Relaxed structures: F-43m GaSb(110) on F-43m GaN(110)

1 cell of GaSb(110) on 2 of GaN(110), with [1-10] along [001]; the film is strained by +4.1% and +4.1% in the plane and −1.9% along its normal. The learned potential PET-MAD placed the film on the substrate, for up to three pairs of terminations. DFT then relaxed up to 6 Å on each side of the interface, with the rest of the substrate held and the rest of the film rigid, and the same atoms of each slab alone.

The strained slab of F-43m GaSb(110) alone (11 Ga and 11 Sb atoms), relaxed in r2SCAN+rVV10:
22
Lattice="0 4.4965 0 -6.359 0 0 0 0 35.84" pbc="T T F"
Sb -6.259 3.558 7.141
Ga -1.158 1.31 7.881
Ga -4.808 3.558 9.391
Sb -3.273 1.31 9.453
Ga -1.591 1.308 11.568
Sb -0.037 3.557 11.556
Sb -3.228 1.304 13.683
Ga -4.773 3.553 13.683
Ga -1.594 1.305 15.802
Sb -0.049 3.553 15.802
Sb -3.228 1.304 17.92
Ga -4.773 3.553 17.92
Ga -1.594 1.305 20.038
Sb -0.049 3.553 20.039
Sb -3.228 1.304 22.157
Ga -4.773 3.553 22.157
Ga -1.587 1.312 24.278
Sb -0.033 3.56 24.283
Sb -3.266 1.317 26.383
Ga -4.798 3.566 26.459
Ga -1.153 1.314 27.962
Sb -6.25 3.563 28.703
